Relaxed point defects in AgCdInSe3 (Cm)

Each is one defect in a periodic cell, named by the atoms that it adds and removes. Nearby atoms may have rearranged, and its site needn't be the most stable one. Unless it was free, the lattice is the bulk crystal's, which may come from another functional.

One Se vacancy (Ag8Cd8In8Se23, charge +2), relaxed in r2SCAN+rVV10:
47
Lattice="2.6284 8.5249 -5.5328 2.6284 -8.5249 -5.5328 -11.5939 0 -5.4804" pbc="T T T"
Cd -3.128 -0.007 -14.735
Se -3.157 -2.163 -13.315
Se -3.154 2.152 -13.319
In -5.753 -2.154 -12.99
In -5.749 2.144 -12.989
In 1.829 -0.001 -12.358
Se -6.404 -4.285 -11.595
Se -6.368 -0.005 -11.593
Se -6.4 4.274 -11.593
Ag -8.954 -4.269 -10.963
Ag -1.915 -2.224 -10.979
Ag -1.915 2.225 -10.982
Ag -8.948 4.265 -10.96
Se -2.474 0 -9.753
Se -2.554 -4.37 -9.646
Se -2.553 4.367 -9.645
Cd -5.146 -4.27 -9.266
Cd -5.029 -0.004 -9.299
Cd -5.144 4.26 -9.262
Cd 2.051 -2.178 -9.185
Cd 2.054 2.178 -9.179
Se -5.801 -2.106 -7.9
Se 1.343 -0.001 -7.885
Se -5.797 2.096 -7.896
Se 1.378 -4.288 -7.784
Se 1.379 4.287 -7.781
In -1.167 -4.271 -7.509
In -8.35 -2.176 -7.514
In -1.21 -0.002 -7.549
In -8.347 2.167 -7.515
In -1.166 4.266 -7.509
Se -9.018 -0.004 -6.156
Se -1.805 -2.13 -6.082
Se -1.802 2.125 -6.081
Se -1.931 -6.365 -6.013
Se -1.932 6.362 -6.018
Ag -4.298 -2.619 -5.919
Ag -4.294 2.615 -5.913
Ag 2.656 -0.005 -5.639
Se 1.974 -6.421 -4.205
Se 2.001 -2.096 -4.243
Se 2.004 2.09 -4.244
Se 1.973 6.417 -4.207
Cd -0.531 -2.23 -3.742
Cd -0.526 2.229 -3.741
Se -1.219 -0.001 -2.454
Ag -0.032 -0.002 -0.08

One Se vacancy (Ag8Cd8In8Se23, charge -2), loosely relaxed in r2SCAN+rVV10:
47
Lattice="2.6284 8.5249 -5.5328 2.6284 -8.5249 -5.5328 -11.5939 0 -5.4804" pbc="T T T"
Ag -6.379 -0.011 -16.398
In -5.622 -2.137 -12.979
In -5.614 2.118 -12.984
Se -6.276 -4.295 -11.544
Se -6.347 -0.005 -11.528
Se -6.272 4.272 -11.544
Ag -1.838 -2.283 -11.132
Ag -1.842 2.279 -11.135
Ag -8.971 -0.002 -10.987
Se -2.461 -4.487 -9.754
Se -2.458 -0.003 -9.769
Se -2.465 4.479 -9.753
Se -9.559 -2.246 -9.74
Se -9.562 2.238 -9.742
Se 4.564 -2.184 -9.648
Se 4.567 2.169 -9.65
Cd 1.945 -2.095 -9.337
Cd 1.95 2.11 -9.323
Cd -5.026 -0.009 -9.18
Cd -5.029 -4.288 -9.12
Cd -5.032 4.27 -9.116
Se -5.711 -6.569 -7.948
Se 1.275 -4.245 -7.908
Se 1.277 4.26 -7.903
Se -5.718 6.544 -7.944
Se 1.28 0.003 -7.814
Se -5.694 -2.13 -7.687
Se -5.696 2.109 -7.685
In -8.303 -2.121 -7.501
In -1.301 0.006 -7.474
In -8.306 2.101 -7.504
In -1.3 -4.277 -7.447
In -1.3 4.288 -7.448
Se -1.861 -6.49 -6.172
Se -1.864 6.507 -6.186
Se -9.116 -0.011 -6.146
Se -2.082 -2.107 -6.043
Se -2.082 2.119 -6.045
Ag 2.706 -4.38 -5.706
Ag 2.711 4.37 -5.705
Ag -4.91 -1.403 -4.953
Ag -4.913 1.391 -4.95
Cd -7.195 -0.023 -4.145
Cd -0.558 -2.097 -3.758
Cd -0.561 2.109 -3.759
In -3.755 0.025 -2.633
Se -1.073 0.006 -2.256

One Se vacancy (Ag8Cd8In8Se23, charge +1, atomic moments summing to 0.7 μB), relaxed in r2SCAN+rVV10:
47
Lattice="2.6284 8.5249 -5.5328 2.6284 -8.5249 -5.5328 -11.5939 0 -5.4804" pbc="T T T"
Cd -3.137 -0.004 -14.749
Se -3.17 -2.155 -13.321
Se -3.166 2.147 -13.321
In -5.76 -2.146 -12.991
In -5.757 2.138 -12.989
In 2.191 -0.006 -11.75
Se -6.404 -4.29 -11.6
Se -6.384 -0.003 -11.577
Se -6.4 4.283 -11.598
Ag -8.962 -4.338 -10.963
Ag -1.908 -2.242 -10.983
Ag -1.907 2.235 -10.982
Ag -8.956 4.343 -10.96
Se -9.551 -2.13 -9.753
Se -2.47 -0.004 -9.764
Se -9.548 2.132 -9.753
Se 4.574 -2.06 -9.72
Se 4.58 2.063 -9.719
Se -2.568 -4.375 -9.648
Se -2.566 4.37 -9.649
Cd -5.147 -4.269 -9.263
Cd -5.015 -0.004 -9.297
Cd -5.144 4.261 -9.258
Cd 1.979 -2.245 -9.227
Cd 1.984 2.238 -9.23
Se -5.785 -2.103 -7.884
Se 1.35 -0.003 -7.929
Se -5.783 2.093 -7.88
Se 1.366 -4.327 -7.782
Se 1.371 4.318 -7.781
In -1.193 -0.004 -7.56
In -1.192 -4.299 -7.494
In -8.34 -2.17 -7.528
In -8.338 2.163 -7.527
In -1.188 4.292 -7.496
Se -9.061 -0.003 -6.172
Se -1.775 -2.123 -6.104
Se -1.774 2.117 -6.106
Se -1.97 -6.304 -6.033
Se -1.972 6.293 -6.033
Ag -4.257 -2.632 -5.907
Ag -4.255 2.628 -5.904
Ag 2.605 0.001 -5.657
Cd -0.498 -2.204 -3.752
Cd -0.496 2.198 -3.754
Se -1.331 -0.002 -2.627
Ag -0.131 0.001 -0.242

One Se vacancy (Ag8Cd8In8Se23, charge -1, atomic moments summing to 0.6 μB), relaxed in r2SCAN+rVV10:
47
Lattice="2.6284 8.5249 -5.5328 2.6284 -8.5249 -5.5328 -11.5939 0 -5.4804" pbc="T T T"
In -5.626 -2.112 -13.035
In -5.621 2.096 -13.033
Se -6.272 -4.24 -11.551
Se -6.339 -0.007 -11.549
Se -6.271 4.223 -11.549
Ag -8.895 -4.298 -11.159
Ag -8.893 4.288 -11.152
Ag -1.84 -2.261 -11.099
Ag -1.843 2.258 -11.1
Ag 5.206 -0.003 -11.037
Se -2.463 -4.489 -9.762
Se -2.464 -0.002 -9.766
Se -2.463 4.485 -9.763
Se -9.582 -2.198 -9.686
Se -9.583 2.189 -9.684
Cd 1.982 -2.086 -9.352
Cd 1.988 2.093 -9.346
Cd -5.027 -0.01 -9.179
Cd -5.02 -4.247 -9.121
Cd -5.018 4.229 -9.117
Se -5.685 -6.527 -7.931
Se 1.283 -4.222 -7.909
Se 1.289 4.229 -7.907
Se -5.689 6.507 -7.929
Se 1.294 0.002 -7.834
Se -5.679 -2.103 -7.631
Se -5.679 2.084 -7.629
In -1.297 -4.267 -7.466
In -8.294 -2.134 -7.466
In -1.29 0.005 -7.481
In -8.296 2.115 -7.465
In -1.292 4.274 -7.469
Se -1.877 -6.5 -6.201
Se -1.878 6.51 -6.21
Se -2.08 -2.11 -6.052
Se -9.025 -0.01 -6.064
Se -2.078 2.118 -6.054
Ag 2.623 -0.003 -5.523
Ag -4.838 -1.406 -4.969
Ag -4.839 1.4 -4.966
Se 1.972 -6.359 -4.19
Se 1.967 6.352 -4.192
Cd -7.203 -0.015 -4.01
Cd -0.592 -2.112 -3.758
Cd -0.594 2.12 -3.759
In -3.937 0.011 -2.578
Se -1.271 0.003 -2.337

One In vacancy (Ag8Cd8In7Se24, charge -3), relaxed in r2SCAN+rVV10:
47
Lattice="2.6284 8.5249 -5.5328 2.6284 -8.5249 -5.5328 -11.5939 0 -5.4804" pbc="T T T"
Se -3.134 -2.076 -13.352
Se -3.136 2.073 -13.356
In -5.699 -2.131 -13.047
In -5.702 2.129 -13.046
Se -6.357 -4.268 -11.564
Se -6.362 -0.001 -11.558
Se -6.358 4.265 -11.563
Ag -1.658 -2.164 -11.077
Ag -1.657 2.172 -11.09
Se -2.467 -4.267 -9.712
Se 4.564 -2.05 -9.734
Se -2.478 0.004 -9.732
Se 4.564 2.054 -9.734
Se -2.469 4.266 -9.712
Cd 1.905 -2.182 -9.388
Cd 1.905 2.178 -9.389
Cd -5.018 -4.308 -9.193
Cd -5.031 -0.001 -9.205
Cd -5.019 4.304 -9.191
Se 1.329 -4.274 -7.875
Se 1.333 -0.001 -7.896
Se 1.324 4.269 -7.874
Se -5.768 -2.145 -7.805
Se -5.768 2.142 -7.802
In -8.346 -2.113 -7.48
In -1.234 -0.003 -7.481
In -8.347 2.109 -7.48
In -1.258 -4.36 -7.422
In -1.262 4.353 -7.421
Se -1.794 -6.54 -6.204
Se -1.795 6.532 -6.202
Se -1.881 -2.142 -6.069
Se -1.884 2.136 -6.068
Se -9.012 -0.002 -6.012
Ag 2.605 -4.331 -5.566
Ag 2.6 -0.001 -5.575
Ag 2.602 4.337 -5.567
Ag -4.516 -1.933 -5.439
Ag -4.522 1.929 -5.431
Se 1.95 -2.159 -4.201
Se 1.954 2.16 -4.203
Cd -7.408 -0.003 -3.786
Se -4.89 -0.006 -3.806
Cd -0.645 -1.97 -3.615
Cd -0.641 1.966 -3.62
Se -1.671 0 -2.348
Ag -0.104 0.004 -0.31

One In vacancy (Ag8Cd8In7Se24, charge -2, atomic moments summing to 0.7 μB), relaxed in r2SCAN+rVV10:
47
Lattice="2.6284 8.5249 -5.5328 2.6284 -8.5249 -5.5328 -11.5939 0 -5.4804" pbc="T T T"
Se -3.129 -2.102 -13.339
Se -3.129 2.089 -13.341
In -5.708 -2.131 -13.058
In -5.708 2.123 -13.057
Se -6.361 -4.262 -11.57
Se -6.37 -0.004 -11.574
Se -6.36 4.255 -11.569
Ag -1.674 -2.211 -11.056
Ag -1.677 2.204 -11.06
Se -2.47 -0.004 -9.752
Se -2.456 -4.36 -9.719
Se -2.454 4.357 -9.725
Cd 1.926 -2.166 -9.393
Cd 1.93 2.168 -9.39
Cd -5.027 -4.305 -9.208
Cd -5.03 -0.006 -9.238
Cd -5.024 4.295 -9.209
Se 1.334 -4.262 -7.882
Se 1.344 0 -7.898
Se 1.336 4.264 -7.88
Se -5.76 -2.141 -7.811
Se -5.761 2.13 -7.813
In -8.353 -2.118 -7.479
In -1.217 -0.001 -7.501
In -8.354 2.111 -7.48
In -1.236 -4.352 -7.404
In -1.236 4.353 -7.412
Se -1.817 -6.523 -6.197
Se -1.818 6.525 -6.204
Se -1.896 -2.127 -6.077
Se -1.889 2.129 -6.081
Se -8.993 -0.003 -6.004
Ag 2.601 -4.313 -5.564
Ag 2.602 -0.001 -5.574
Ag 2.603 4.318 -5.563
Ag -4.547 -1.864 -5.44
Ag -4.535 1.875 -5.447
Se 1.947 -6.466 -4.222
Se 1.946 -2.151 -4.198
Se 1.948 2.152 -4.201
Se 1.945 6.468 -4.221
Cd -7.458 -0.009 -3.729
Se -4.893 0.008 -3.737
Cd -0.646 -1.967 -3.611
Cd -0.643 1.969 -3.614
Se -1.663 0.003 -2.332
Ag -0.084 0 -0.299

One interstitial Se atom (Ag8Cd8In8Se25, charge -2), loosely relaxed in r2SCAN+rVV10:
49
Lattice="2.6284 8.5249 -5.5328 2.6284 -8.5249 -5.5328 -11.5939 0 -5.4804" pbc="T T T"
Se -3.179 2.004 -13.369
Se -3.063 -2.099 -13.193
In -5.818 1.999 -13.172
In -5.657 -2.201 -13.018
Se -6.383 -4.283 -11.541
Se 0.86 -2.021 -11.473
Se -6.306 -0.09 -11.521
Ag -8.626 3.803 -11.28
Se -6.069 4.083 -11.316
Ag -8.729 7.984 -11.231
Ag -1.871 2.144 -11.071
Ag -1.714 -1.994 -10.909
Se -2.568 -4.177 -9.709
Se -9.388 5.835 -9.732
Se -2.615 0.08 -9.608
Se -2.469 4.219 -9.546
Se 4.147 0.619 -9.391
Cd 2.311 2.43 -9.404
Se -9.339 -4.65 -9.154
Cd -5.139 -4.346 -9.175
Cd 2.444 -1.649 -9.236
Cd -5.183 -0.107 -9.137
Cd -5.03 4.228 -8.938
Se 1.278 -3.94 -8.057
Se 1.076 0.287 -7.964
In -8.501 -2.552 -7.755
Se -5.879 -2.244 -7.78
Se 1.422 4.405 -7.849
Se -5.825 2.034 -7.695
In -1.241 -4.12 -7.532
In -1.372 0.079 -7.373
In -8.399 2.046 -7.38
In -1.121 4.363 -7.385
Se -1.877 -6.249 -6.082
Se -8.862 -0.233 -6.133
Se -2.024 -2.096 -6.01
Ag 2.736 0.602 -5.989
Se -1.91 2.261 -5.954
Ag 2.639 -3.406 -5.946
Ag -4.642 -2.2 -5.467
Ag -4.493 2.175 -5.428
Se 1.966 -1.373 -4.37
Se -5.124 0.004 -4.129
Se 1.878 2.19 -4.064
Cd -0.479 -2 -3.8
Cd -7.727 -0.087 -3.749
Cd -0.669 2.267 -3.57
Se -1.317 0.057 -2.299
In -3.865 0.078 -1.909

One interstitial Se atom (Ag8Cd8In8Se25, charge -1, atomic moments summing to 0.7 μB), loosely relaxed in r2SCAN+rVV10:
49
Lattice="2.6284 8.5249 -5.5328 2.6284 -8.5249 -5.5328 -11.5939 0 -5.4804" pbc="T T T"
Se -3.128 2.078 -13.361
Se -3.126 -2.065 -13.25
In -5.704 -2.116 -12.99
In -5.708 2.115 -13.009
Se -6.352 -4.269 -11.583
Se 0.76 -2.063 -11.545
Se -6.233 -0.035 -11.437
Se -6.173 4.178 -11.288
Ag -8.75 4.117 -11.195
Ag -1.842 2.156 -11.059
Ag -1.817 -2.011 -10.961
Se -2.531 -4.207 -9.726
Se -9.573 6.119 -9.687
Se -2.571 0.079 -9.622
Se -2.487 4.239 -9.6
Cd 2.291 2.335 -9.372
Se 4.434 0.807 -9.334
Se -9.463 -4.681 -9.158
Cd -5.099 -4.301 -9.22
Cd 2.124 -1.932 -9.215
Cd -5.117 -0.105 -9.05
Cd -5.017 4.257 -8.94
Se 1.272 -4.141 -7.96
Se 1.22 0.192 -7.95
Se 1.367 4.339 -7.853
Se -5.88 -2.26 -7.769
In -8.497 -2.492 -7.69
Se -5.798 2.068 -7.698
In -1.271 -4.184 -7.516
In -1.278 0.041 -7.428
In -8.372 2.061 -7.434
In -1.171 4.323 -7.424
Se -1.996 -2.108 -6.051
Se -8.867 -0.188 -6.146
Se -1.859 -6.311 -6.05
Se -1.875 2.195 -6.003
Ag 2.708 -3.506 -5.918
Ag 2.809 0.467 -5.913
Ag -11.389 -0.392 -5.785
Ag -4.603 -2.16 -5.473
Ag -4.441 2.157 -5.453
Se 1.948 -1.486 -4.351
Se -5.148 0.018 -4.146
Se 1.95 2.218 -4.144
Cd -0.529 -2.099 -3.802
Cd -7.746 -0.035 -3.753
Cd -0.593 2.168 -3.657
Se -1.339 0.004 -2.361
In -3.882 0.05 -1.936

One interstitial In atom (Ag8Cd8In9Se24, charge +3), loosely relaxed in r2SCAN+rVV10:
49
Lattice="2.6284 8.5249 -5.5328 2.6284 -8.5249 -5.5328 -11.5939 0 -5.4804" pbc="T T T"
Se -3.192 -2.004 -13.323
Se -3.144 2.128 -13.305
In -5.713 2.127 -13.084
In -5.765 -2.129 -13.039
Se -6.433 0.013 -11.664
Se -6.434 4.244 -11.668
Se -6.367 -4.251 -11.578
Se 0.752 -2.02 -11.551
Ag -1.798 -2.286 -11.171
Ag -1.86 2.144 -11.04
Se -2.511 -4.287 -9.755
Se -2.578 -0.119 -9.597
Se -2.585 4.386 -9.591
Cd -5.355 -0.249 -9.323
Cd 2.07 2.134 -9.314
Cd -5.364 4.504 -9.323
Cd -5.072 -4.342 -9.25
Cd 2.125 -2.131 -9.247
In -3.253 2.131 -8.436
Se -5.861 2.128 -8.001
Se 1.312 -4.225 -7.872
Se 1.439 0.009 -7.873
Se 1.438 4.258 -7.872
Se -5.817 -2.263 -7.788
In -1.237 -4.325 -7.542
In -8.391 -2.139 -7.508
In -1.032 -0.235 -7.422
In -8.565 2.127 -7.446
In -1.034 4.494 -7.418
Se -1.776 2.128 -6.179
Se -1.924 -6.395 -6.069
Se -1.874 -2.246 -6.022
Se -8.995 -0.019 -6.044
Ag 2.643 -4.282 -5.618
Ag -4.423 -1.978 -5.637
Ag -4.474 2.13 -5.636
Ag 2.624 -0.016 -5.544
Ag 2.624 4.275 -5.542
Se 1.989 -6.396 -4.267
Se 2.017 -2.156 -4.261
Se 1.946 2.129 -4.261
Se 2.016 6.415 -4.261
Se -5.137 0.022 -4.22
Cd -0.504 -2.128 -3.717
Cd -7.698 0.073 -3.717
Cd -0.556 2.133 -3.54
Se -1.317 -0.037 -2.341
In -3.865 0.057 -2.006
Ag 0.014 0.016 -0.087

One interstitial In atom (Ag8Cd8In9Se24, charge +2, atomic moments summing to 0.7 μB), relaxed in r2SCAN+rVV10:
49
Lattice="2.6284 8.5249 -5.5328 2.6284 -8.5249 -5.5328 -11.5939 0 -5.4804" pbc="T T T"
Se -6.973 -1.988 -15.197
Se -3.147 -2.097 -13.356
In -5.691 -2.169 -12.994
In -5.43 2.139 -12.986
Se -6.388 -4.283 -11.579
Se -6.29 0.001 -11.558
Se -6.286 4.273 -11.554
Ag -1.804 -2.092 -11.123
Ag -8.956 -8.354 -11.019
Ag -8.95 -4.429 -11.022
Ag -1.892 2.132 -10.974
Ag -8.963 -0.163 -10.921
Ag -8.956 4.431 -10.927
Se -2.475 -4.214 -9.789
Se -9.6 -2.273 -9.662
Se -2.49 -0.023 -9.703
Se -2.49 4.287 -9.702
Cd 1.757 2.125 -9.589
Se 4.501 2.136 -9.534
Cd -5.02 -4.21 -9.281
Cd 2.068 -2.2 -9.262
Cd -5.037 -0.018 -9.166
Cd -5.036 4.296 -9.159
Se -5.576 -6.388 -7.863
Se 1.3 0.005 -7.911
Se 1.299 4.249 -7.912
Se 1.354 -4.269 -7.813
Se -5.775 -2.15 -7.827
Se -5.741 2.137 -7.828
In -1.22 -4.196 -7.589
In -8.318 -2.084 -7.459
In -1.288 -0.007 -7.467
In -1.288 4.262 -7.468
In -8.271 2.136 -7.441
In 3.07 2.131 -6.868
Se -2.016 -6.396 -6.326
Se -1.861 -2.148 -6.052
Se -1.91 2.128 -6.063
Se -1.859 6.405 -6.055
Se -9.021 0.031 -6.047
Ag -4.437 -2.17 -5.591
Ag -4.496 2.132 -5.517
Se -5.105 -0.046 -4.258
Se 1.926 2.135 -4.142
Cd -7.651 -0.04 -3.751
Cd -0.559 -2.069 -3.726
Cd -0.692 2.128 -3.716
Se -1.275 0.002 -2.281
In -3.849 -0.07 -2.058

Se in place of one Ag atom (Ag7Cd8In8Se25, charge +1), relaxed in r2SCAN+rVV10:
48
Lattice="2.6284 8.5249 -5.5328 2.6284 -8.5249 -5.5328 -11.5939 0 -5.4804" pbc="T T T"
Se -6.146 0.001 -15.675
In -5.644 -2.147 -12.838
In -5.646 2.148 -12.835
Se -6.351 -4.335 -11.558
Se -6.356 4.333 -11.554
Se -6.418 -0.001 -11.522
Ag -1.817 -2.131 -11.095
Ag -1.819 2.128 -11.094
Se -2.472 -4.268 -9.761
Se -2.488 -0.002 -9.754
Se -2.468 4.266 -9.759
Se 4.497 -2.152 -9.549
Se 4.499 2.15 -9.55
Cd 1.785 -2.113 -9.292
Cd 1.786 2.105 -9.295
Cd -5.017 -4.294 -9.224
Cd -5.036 -0.002 -9.214
Cd -5.013 4.296 -9.225
Se 1.347 -4.304 -7.906
Se -5.738 -2.157 -7.866
Se -5.732 2.157 -7.868
Se 1.349 4.293 -7.907
Se -5.77 -6.417 -7.842
Se 1.314 -0.003 -7.814
Se -5.768 6.418 -7.843
In -8.293 -2.155 -7.582
In -8.287 2.155 -7.585
In -1.222 -4.27 -7.542
In -1.271 -0.003 -7.52
In -1.22 4.258 -7.54
Se -1.88 -6.432 -6.175
Se -8.904 0.002 -6.206
Se -1.879 6.422 -6.174
Se -1.892 -2.15 -6.118
Se -1.89 2.141 -6.113
Ag 2.638 -4.402 -5.624
Ag -4.466 -2.116 -5.567
Ag -4.466 2.115 -5.564
Ag 2.63 4.402 -5.618
Ag 2.564 -0.003 -5.471
Se 1.981 -2.257 -4.289
Se 1.983 2.25 -4.289
Se -5.162 -0.002 -4.232
Cd -0.603 -2.073 -3.786
Cd -7.739 0.002 -3.778
Cd -0.599 2.061 -3.782
Se -1.204 -0.007 -2.311
In -3.757 -0.005 -2.111

Se in place of one In atom (Ag8Cd8In7Se25, charge +1), loosely relaxed in r2SCAN+rVV10:
48
Lattice="2.6284 8.5249 -5.5328 2.6284 -8.5249 -5.5328 -11.5939 0 -5.4804" pbc="T T T"
In -5.708 -2.112 -13.036
In -5.709 2.106 -13.034
Se -6.361 -4.232 -11.585
Se -6.358 -0.004 -11.579
Se -6.358 4.227 -11.583
Ag -1.853 -2.156 -11.076
Ag -1.849 2.153 -11.073
Ag -8.932 -4.222 -11
Ag -8.93 4.225 -11.005
Se -2.524 -4.271 -9.703
Se -2.504 -0.002 -9.736
Se -2.517 4.267 -9.701
Cd 2.066 -2.144 -9.276
Cd 2.067 2.132 -9.278
Cd -5.097 -4.229 -9.224
Cd -5.064 0 -9.233
Cd -5.091 4.225 -9.224
Se 1.365 -0.005 -7.884
Se -5.762 -6.381 -7.838
Se 1.342 -4.232 -7.808
Se -5.778 -2.105 -7.788
Se -5.779 2.103 -7.789
Se 1.341 4.221 -7.812
Se -5.761 6.378 -7.841
In -1.192 -0.007 -7.551
In -1.225 -4.21 -7.51
In -8.348 -2.147 -7.457
In -8.35 2.142 -7.46
In -1.226 4.202 -7.502
Se -1.879 -2.09 -6.078
Se -1.878 2.076 -6.078
Se -1.93 -6.258 -6.037
Se -8.988 -0.001 -6.013
Se -1.932 6.243 -6.03
Ag 2.65 -0.001 -5.598
Ag -4.454 -2.156 -5.528
Ag -4.45 2.156 -5.532
Se 2 -6.399 -4.243
Se 1.959 -2.089 -4.18
Se 1.961 2.09 -4.185
Se 1.998 6.396 -4.243
Se -4.962 0.001 -4.072
Cd -0.601 -2.24 -3.744
Cd -7.701 0 -3.658
Cd -0.599 2.233 -3.746
Se -1.381 -0.002 -2.408
Se -3.821 -0.001 -1.979
Ag -0.024 -0.002 -0.125

Ag in place of one Se atom (Ag9Cd8In8Se23, charge +1), relaxed in r2SCAN+rVV10:
48
Lattice="2.6284 8.5249 -5.5328 2.6284 -8.5249 -5.5328 -11.5939 0 -5.4804" pbc="T T T"
Cd -2.522 -0.006 -14.657
Se -3.116 -2.158 -13.284
Se -3.108 2.153 -13.289
In -5.712 -2.13 -13.025
In -5.701 2.128 -13.016
Se -6.376 -0.002 -11.591
Se -6.357 -4.237 -11.549
Se -6.35 4.234 -11.542
Ag -1.774 -2.199 -10.992
Ag 5.147 -0.002 -11.017
Ag -1.775 2.189 -10.992
Se -9.573 -6.324 -9.706
Se -2.465 -0.004 -9.727
Se -2.541 -4.285 -9.619
Se -9.62 -2.111 -9.631
Se -2.537 4.276 -9.618
Cd 2.053 -2.088 -9.329
Cd -5.026 -0.004 -9.291
Cd 2.069 2.082 -9.327
Cd -5.122 -4.238 -9.186
Cd -5.115 4.234 -9.177
Se 1.352 -4.215 -7.892
Se 1.37 -0.002 -7.857
Se 1.362 4.21 -7.892
Se -5.794 -2.061 -7.782
Se -5.793 2.052 -7.781
In -1.192 -0.001 -7.521
In -1.185 -4.286 -7.442
In -8.373 -2.129 -7.416
In -8.372 2.127 -7.416
In -1.175 4.281 -7.444
Se -1.876 -6.455 -6.134
Se -1.879 6.449 -6.14
Se -1.787 -2.109 -6.018
Se -8.993 -0.002 -5.966
Se -1.781 2.108 -6.017
Ag -4.31 -2.495 -5.729
Ag -4.303 2.494 -5.735
Ag 2.631 -4.18 -5.606
Ag 2.632 -0.002 -5.551
Ag 2.639 4.174 -5.603
Ag -5.204 0.003 -4.783
Se 2.007 6.318 -4.232
Se 1.972 2.106 -4.15
Cd -0.577 -2.074 -3.587
Cd -0.578 2.07 -3.583
In -4.128 0 -2.315
Se -1.476 -0.003 -2.268

Ag in place of one Se atom (Ag9Cd8In8Se23, charge +3), loosely relaxed in r2SCAN+rVV10:
48
Lattice="2.6284 8.5249 -5.5328 2.6284 -8.5249 -5.5328 -11.5939 0 -5.4804" pbc="T T T"
Cd -3.024 -0.004 -14.628
Se -3.132 -2.177 -13.252
Se -3.128 2.171 -13.254
In -5.735 -2.148 -12.998
In -5.732 2.141 -12.995
In 1.893 0.005 -12.311
Se -6.397 -0.004 -11.623
Se -6.376 -4.245 -11.531
Se -6.374 4.237 -11.527
Ag 5.247 -0.002 -11.065
Ag -8.928 -4.234 -10.942
Ag -1.883 -2.236 -10.923
Ag -1.884 2.236 -10.925
Ag -8.926 4.228 -10.94
Se -2.427 0 -9.728
Se -2.461 -4.418 -9.645
Se -2.46 4.418 -9.647
Cd -4.98 -0.004 -9.418
Cd -5.019 -4.349 -9.251
Cd 2.065 -2.177 -9.164
Cd 2.071 2.188 -9.16
Cd -5.016 4.344 -9.246
Se -5.864 -2.109 -7.981
Se -5.863 2.102 -7.98
Se 1.355 0.004 -7.872
Se 1.389 -4.271 -7.75
Se 1.392 4.282 -7.749
In -1.151 -4.274 -7.452
In -8.452 -2.26 -7.535
In -1.187 0.005 -7.503
In -8.451 2.252 -7.537
In -1.147 4.28 -7.455
Ag -6.175 -0.003 -6.217
Se -1.877 -2.12 -6.078
Se -8.899 -0.002 -6.096
Se -1.877 2.129 -6.079
Se -1.91 -6.372 -5.987
Se -1.912 6.378 -5.994
Ag -4.429 -2.42 -5.912
Ag -4.43 2.421 -5.91
Ag 2.643 -0.005 -5.624
Se 1.996 -6.389 -4.201
Se 1.924 -2.082 -4.248
Se 1.924 2.076 -4.249
Se 1.992 6.386 -4.204
Cd -0.618 -2.228 -3.741
Cd -0.616 2.243 -3.742
Se -1.14 0.007 -2.392

Ag in place of one Se atom (Ag9Cd8In8Se23, charge -1), loosely relaxed in r2SCAN+rVV10:
48
Lattice="2.6284 8.5249 -5.5328 2.6284 -8.5249 -5.5328 -11.5939 0 -5.4804" pbc="T T T"
Ag -6.367 0.007 -16.459
Se -6.815 2.127 -15.001
Cd -2.507 -0.002 -14.703
Se -3.307 -2.098 -13.33
Se -3.248 2.119 -13.331
In -5.923 -2.049 -12.594
In -5.817 2.035 -12.513
Se -6.312 -4.502 -11.575
Se -6.283 4.5 -11.57
Ag -6.986 -0.009 -11.254
Ag -1.817 -2.171 -11.199
Ag -1.786 2.183 -11.178
Ag -8.857 4.424 -11.167
Ag -8.886 -4.465 -11.127
Se -9.537 -2.272 -9.756
Se -2.413 0.005 -9.822
Se -9.523 2.257 -9.759
Se -2.505 -4.253 -9.74
Se -2.513 4.269 -9.748
Se -9.481 6.365 -9.556
Cd -4.971 0.05 -9.368
Cd 2.185 -2.149 -9.314
Cd 2.213 2.137 -9.305
Cd -5.093 -4.364 -9.226
Cd -5.094 4.397 -9.203
Se -5.691 -2.086 -7.953
Se 1.331 -0.005 -7.958
Se 1.369 -4.259 -7.897
Se -5.689 2.137 -7.903
Se 1.362 4.251 -7.914
In -1.199 -4.273 -7.554
In -1.238 0 -7.564
In -1.203 4.278 -7.562
In -8.251 -2.04 -7.526
In -8.252 2.041 -7.516
Se -1.805 -6.4 -6.086
Se -1.853 -2.131 -6.098
Se -8.999 -0.003 -6.076
Se -1.847 2.136 -6.1
Se -1.829 6.4 -6.096
Ag -4.475 -2.122 -5.597
Ag -4.46 2.126 -5.56
Ag 1.863 -0.006 -5.402
Se -5.168 -0.004 -4.195
Cd -0.523 -2.125 -3.743
Cd -0.514 2.13 -3.749
Se -1.225 0.005 -2.315
In -3.817 -0.001 -2.027

Ag in place of one Se atom (Ag9Cd8In8Se23, charge -3), relaxed in r2SCAN+rVV10:
48
Lattice="2.6284 8.5249 -5.5328 2.6284 -8.5249 -5.5328 -11.5939 0 -5.4804" pbc="T T T"
Cd -2.468 -0.002 -14.678
Se -3.151 -2.161 -13.312
Se -3.168 2.145 -13.304
In -5.751 -2.047 -12.622
In -5.778 2.034 -12.632
Ag -7.373 -0.013 -11.975
Se -6.212 -4.435 -11.511
Se -6.208 4.427 -11.514
Ag -8.797 -4.327 -11.242
Ag -8.79 4.364 -11.24
Ag -1.835 -2.088 -10.987
Ag 5.198 0.009 -10.955
Ag -1.839 2.082 -10.989
Cd -5.353 -0.029 -10.23
Se -2.836 -0.003 -9.792
Se -2.483 -4.333 -9.701
Se -2.473 4.333 -9.705
Se -9.387 -6.277 -9.607
Se -9.381 6.301 -9.594
Cd 2.278 -2.076 -9.221
Cd 2.277 2.075 -9.22
Cd -5.062 -4.246 -9.101
Cd -5.051 4.226 -9.111
Se -5.731 1.901 -8.053
Se -5.732 -1.919 -8.041
In -0.915 0.017 -7.967
Se 1.302 -4.207 -7.897
Se 1.306 4.211 -7.892
Se 1.899 -0.001 -7.601
In -8.224 -2.076 -7.453
In -8.22 2.076 -7.458
In -1.267 -4.246 -7.444
In -1.264 4.254 -7.443
Se -1.862 -2.076 -6.128
Se -1.875 2.091 -6.123
Se -1.831 -6.423 -5.984
Se -8.998 0.001 -6.032
Se -1.826 6.431 -5.984
Ag -4.485 -2.089 -5.71
Ag -4.502 2.099 -5.717
Ag 1.979 0.017 -4.802
Se -5.138 0.004 -4.178
Se 1.952 -2.375 -4.127
Se 1.95 2.407 -4.124
Cd -0.677 -2.167 -3.773
Cd -0.675 2.168 -3.773
Se -1.267 0.002 -2.303
In -3.856 0.006 -1.963
